Relaxed point defects in Si2Se (Cmcm)

Each is one defect in a periodic cell, named by the atoms that it adds and removes. Nearby atoms may have rearranged, and its site needn't be the most stable one. Unless it was free, the lattice is the bulk crystal's, which may come from another functional.

Se in place of one Si atom (Se19Si35, atomic moments summing to 0.7 μB), loosely relaxed in r2SCAN+rVV10:
54
Lattice="0 0 10.8171 -5.8629 -9.7247 0 5.8629 -9.7247 0" pbc="T T T"
Si -3.747 -7.518 0.804
Se -0.013 -18.832 0.904
Se 0.002 -13.224 0.903
Si -1.923 -9.004 0.882
Si 1.926 -9.013 0.915
Si 0.005 -7.667 0.893
Se -1.964 -3.538 0.911
Se 1.972 -3.54 0.883
Si 3.758 -7.541 1.003
Se 1.916 -15.906 2.659
Si -3.911 -11.785 2.671
Si -0.025 -11.762 2.706
Si 3.841 -11.833 2.738
Si -1.975 -10.431 2.685
Si 1.934 -10.447 2.718
Se -0.029 -6.212 2.7
Se -2.037 -15.828 2.779
Si -0.062 -0.842 2.782
Si -0.01 -18.723 4.482
Se -0.02 -13.237 4.503
Si -1.963 -9.004 4.491
Si 1.95 -9 4.515
Si -3.914 -7.68 4.458
Si -0.009 -7.677 4.502
Si 3.896 -7.663 4.526
Se 1.951 -3.513 4.491
Se -2.007 -3.562 4.552
Se -1.958 -15.945 6.347
Se 1.941 -15.945 6.266
Si -3.904 -11.777 6.297
Si -0.001 -11.765 6.299
Si 3.905 -11.778 6.32
Si -1.958 -10.438 6.299
Si 1.958 -10.441 6.316
Se -0.008 -6.223 6.311
Si 0.002 -0.713 6.309
Si 0.013 -18.723 8.137
Se 0.017 -13.225 8.104
Si -1.956 -8.996 8.099
Si 1.961 -9.006 8.125
Si -3.897 -7.653 8.095
Si 0.006 -7.68 8.118
Se 2.01 -3.561 8.068
Se -1.951 -3.522 8.118
Si 3.914 -7.687 8.151
Se 2.052 -15.815 9.838
Si 0.048 -0.841 9.839
Si -3.85 -11.826 9.88
Si 0.014 -11.766 9.913
Si 3.903 -11.792 9.934
Si -1.94 -10.441 9.898
Si 1.966 -10.438 9.928
Se 0.044 -6.202 9.91
Se -1.898 -15.93 9.964

Se in place of one Si atom (Se19Si35, charge +1, atomic moments summing to 0.4 μB), loosely relaxed in r2SCAN+rVV10:
54
Lattice="0 0 10.8171 -5.8629 -9.7247 0 5.8629 -9.7247 0" pbc="T T T"
Se -0.033 -18.781 0.863
Se 0.008 -13.237 0.897
Si -1.946 -9.052 0.891
Si 1.888 -8.994 0.906
Si -3.801 -7.619 0.899
Si -0.055 -7.64 0.896
Se -1.96 -3.5 0.89
Se 1.957 -3.535 0.881
Si 3.675 -7.451 0.995
Se 1.833 -15.955 2.687
Si -3.864 -11.802 2.679
Si 0.018 -11.78 2.7
Si 3.879 -11.765 2.685
Si -1.937 -10.457 2.713
Si 1.945 -10.418 2.713
Se -0.085 -6.191 2.701
Se -2.102 -15.777 2.787
Si 0.028 -0.785 2.755
Si -0.027 -18.697 4.487
Se 0.018 -13.233 4.507
Si -1.959 -9.007 4.505
Si 1.939 -8.975 4.514
Si -3.914 -7.692 4.519
Si -0.023 -7.659 4.501
Si 3.873 -7.627 4.523
Se -1.94 -3.484 4.495
Se 1.952 -3.518 4.496
Se -1.964 -15.925 6.349
Se 1.949 -15.938 6.31
Si -3.915 -11.777 6.296
Si 0 -11.774 6.312
Si 3.891 -11.748 6.307
Si -1.962 -10.454 6.303
Si 1.939 -10.424 6.31
Se -0.019 -6.202 6.304
Si -0.015 -0.71 6.3
Si -0.015 -18.709 8.115
Se 0.032 -13.238 8.113
Si -1.95 -9.009 8.103
Si 1.942 -8.982 8.115
Si -3.906 -7.697 8.096
Si -0.014 -7.661 8.107
Se 2.002 -3.572 8.057
Se -1.93 -3.493 8.109
Si 3.888 -7.657 8.156
Si 0.087 -0.827 9.816
Se 1.874 -15.956 9.925
Se -2.002 -15.869 9.946
Si -3.828 -11.846 9.864
Si 0.039 -11.776 9.914
Si 3.911 -11.764 9.912
Si -1.924 -10.466 9.889
Si 1.97 -10.416 9.917
Se -0.05 -6.194 9.91

Se in place of one Si atom (Se19Si35, charge -2), relaxed in r2SCAN+rVV10:
54
Lattice="0 0 10.8171 -5.8629 -9.7247 0 5.8629 -9.7247 0" pbc="T T T"
Se -0.026 -8.033 0.603
Si -0.007 -18.761 0.908
Se 0.001 -13.229 0.925
Si -2.004 -9.217 0.949
Si 1.971 -9.181 0.906
Si -3.875 -7.728 0.924
Si 3.868 -7.717 0.915
Se -1.935 -3.533 0.906
Se 1.943 -3.533 0.926
Se -1.974 -15.969 2.702
Se 1.94 -15.971 2.706
Si 3.896 -11.801 2.727
Si -0.008 -0.746 2.716
Si -3.93 -11.825 2.763
Si -0.011 -11.789 2.753
Si -1.988 -10.509 2.815
Si 1.953 -10.48 2.78
Se -0.044 -5.83 2.939
Si -0.004 -7.442 4.398
Si 0 -18.729 4.505
Si -1.876 -8.927 4.497
Si 1.879 -8.927 4.491
Si -3.891 -7.702 4.518
Si 3.892 -7.702 4.515
Se -0.008 -13.245 4.563
Se -1.958 -3.493 4.557
Se 1.892 -3.514 4.589
Se -1.942 -15.964 6.328
Se 1.96 -15.962 6.331
Si -3.854 -11.692 6.326
Si 0.003 -11.727 6.331
Si 3.861 -11.696 6.312
Si -1.906 -10.333 6.334
Si 1.92 -10.339 6.33
Se 0.017 -6.212 6.315
Si 0.004 -0.703 6.319
Se -1.93 -3.512 8.047
Si 0.008 -18.734 8.138
Se -0.003 -13.231 8.109
Si -3.881 -7.706 8.137
Si 3.903 -7.705 8.138
Se 1.931 -3.509 8.062
Si -1.874 -8.931 8.181
Si 1.89 -8.937 8.173
Si 0.02 -7.45 8.232
Se 0.109 -5.725 9.611
Se -1.924 -15.965 9.946
Si -3.921 -11.827 9.899
Si -0.004 -11.774 9.921
Si 3.919 -11.831 9.882
Si -1.997 -10.505 9.881
Si 1.991 -10.509 9.869
Si -0.003 -0.754 9.922
Se 2.02 -15.974 9.954

Se in place of one Si atom (Se19Si35, charge -1, atomic moments summing to 0.6 μB), relaxed in r2SCAN+rVV10:
54
Lattice="0 0 10.8171 -5.8629 -9.7247 0 5.8629 -9.7247 0" pbc="T T T"
Si 0.001 -18.765 0.901
Se -0.001 -13.243 0.9
Si -1.983 -9.173 0.914
Si 1.986 -9.177 0.888
Se 0.003 -7.909 0.906
Si -3.88 -7.711 0.902
Si 3.882 -7.713 0.898
Se -1.953 -3.53 0.887
Se 1.953 -3.53 0.907
Se -2.001 -15.968 2.686
Se 1.931 -15.967 2.69
Si -3.917 -11.817 2.734
Si 0 -11.801 2.724
Si 3.911 -11.81 2.713
Si 0 -0.751 2.709
Si -1.969 -10.504 2.768
Si 1.965 -10.496 2.754
Se -0.085 -5.851 3.001
Si -0.014 -7.52 4.45
Si -0.006 -18.737 4.498
Se 0.008 -13.256 4.53
Si -1.908 -8.959 4.486
Si 1.895 -8.956 4.478
Si -3.905 -7.702 4.499
Si 3.89 -7.704 4.496
Se -1.942 -3.507 4.54
Se 1.958 -3.513 4.56
Se -1.951 -15.971 6.307
Se 1.952 -15.969 6.311
Si 0 -11.755 6.308
Si -3.872 -11.722 6.315
Si 3.872 -11.721 6.305
Si -1.92 -10.377 6.311
Si 1.921 -10.378 6.306
Se 0.001 -6.199 6.307
Si 0 -0.717 6.308
Si 0.007 -18.738 8.119
Se -0.009 -13.255 8.087
Si -1.895 -8.954 8.138
Si 1.908 -8.958 8.131
Si -3.89 -7.704 8.12
Si 3.906 -7.704 8.119
Se -1.959 -3.517 8.058
Se 1.946 -3.509 8.078
Si 0.015 -7.516 8.167
Se 0.077 -5.849 9.614
Si 1.969 -10.504 9.849
Se -1.932 -15.967 9.928
Se 2.001 -15.967 9.93
Si -3.909 -11.806 9.903
Si 0.001 -11.801 9.894
Si 3.917 -11.815 9.88
Si -1.961 -10.491 9.864
Si 0.001 -0.75 9.909

Se in place of one Si atom (Se19Si35, charge +1, atomic moments summing to 0.4 μB), relaxed in HSE06:
54
Lattice="0 0 10.8171 -5.8629 -9.7247 0 5.8629 -9.7247 0" pbc="T T T"
Se 0.003 -18.81 0.851
Se 0.006 -13.204 0.9
Si -1.945 -9.062 0.891
Si 1.884 -8.98 0.91
Si -3.812 -7.662 0.895
Si -0.062 -7.658 0.892
Se -1.958 -3.482 0.891
Se 1.949 -3.532 0.882
Si 3.682 -7.462 1.02
Se 1.803 -15.999 2.674
Si -3.865 -11.793 2.668
Si 0.021 -11.763 2.705
Si 3.879 -11.747 2.677
Si -1.938 -10.456 2.714
Si 1.946 -10.406 2.711
Se -0.093 -6.222 2.7
Si 0.031 -0.779 2.747
Se -2.123 -15.783 2.815
Si -0.03 -18.693 4.48
Se 0.014 -13.205 4.511
Si -1.957 -9.011 4.505
Si 1.942 -8.976 4.516
Si -3.913 -7.707 4.514
Si -0.021 -7.673 4.502
Si 3.872 -7.627 4.534
Se -1.932 -3.453 4.488
Se 1.938 -3.49 4.489
Se 1.947 -15.967 6.305
Si -3.92 -11.762 6.291
Si 0.002 -11.753 6.312
Si 3.891 -11.734 6.302
Si -1.964 -10.451 6.303
Si 1.942 -10.416 6.312
Se -0.018 -6.224 6.302
Si -0.019 -0.702 6.296
Se -1.947 -15.938 6.364
Se 2.001 -3.545 8.049
Si -0.014 -18.709 8.115
Se 0.039 -13.205 8.113
Si -1.945 -9.013 8.101
Si 1.942 -8.983 8.118
Si -3.903 -7.713 8.091
Si -0.012 -7.668 8.108
Se -1.926 -3.461 8.106
Si 3.886 -7.665 8.167
Si 0.098 -0.833 9.809
Se 1.849 -16 9.928
Si -3.823 -11.846 9.868
Si 0.048 -11.758 9.915
Si 3.916 -11.752 9.916
Si -1.921 -10.466 9.886
Si 1.979 -10.405 9.923
Se -0.056 -6.216 9.91
Se -1.999 -15.893 9.954

Se in place of one Si atom (Se19Si35), relaxed in HSE06:
54
Lattice="0 0 10.8171 -5.8629 -9.7247 0 5.8629 -9.7247 0" pbc="T T T"
Se -0.139 -18.788 0.788
Se 1.992 -3.553 0.832
Se 0.033 -13.197 0.903
Si -1.986 -9.071 0.866
Si 1.925 -8.934 0.929
Si -3.909 -7.706 0.882
Si -0.083 -7.686 0.878
Se -1.947 -3.464 0.877
Si 3.762 -7.43 1.225
Si -3.895 -11.774 2.589
Se 1.75 -16.02 2.662
Si 0.023 -11.747 2.702
Si 3.874 -11.731 2.665
Si -1.954 -10.462 2.688
Si 1.944 -10.385 2.713
Se -0.162 -6.246 2.689
Si 0.004 -0.738 2.688
Se -2.268 -15.657 2.954
Se 1.921 -3.456 4.436
Si -0.064 -18.688 4.453
Se 0.019 -13.187 4.514
Si -1.98 -9.024 4.486
Si 1.946 -8.958 4.525
Si -3.943 -7.72 4.505
Si -0.042 -7.687 4.497
Se -1.946 -3.445 4.473
Si 3.858 -7.572 4.581
Se 1.943 -15.984 6.302
Si -3.933 -11.767 6.269
Si 0.008 -11.74 6.319
Si 3.89 -11.728 6.292
Si -1.976 -10.456 6.293
Si 1.946 -10.398 6.323
Se -0.036 -6.239 6.3
Si -0.033 -0.686 6.283
Se -1.97 -15.938 6.456
Se 2.113 -3.637 7.949
Si -0.01 -18.744 8.13
Se 0.095 -13.193 8.119
Si -1.946 -9.028 8.099
Si 1.961 -8.979 8.145
Si -3.914 -7.736 8.091
Si -0.013 -7.685 8.109
Se -1.916 -3.461 8.091
Si 3.907 -7.667 8.269
Si -3.747 -11.929 9.764
Si 0.24 -0.881 9.8
Se 1.845 -16.015 9.922
Si 0.12 -11.739 9.922
Si 4.015 -11.732 9.894
Si -1.884 -10.495 9.874
Se -0.079 -6.227 9.905
Si 2.053 -10.388 9.956
Se -2.019 -15.916 10.065
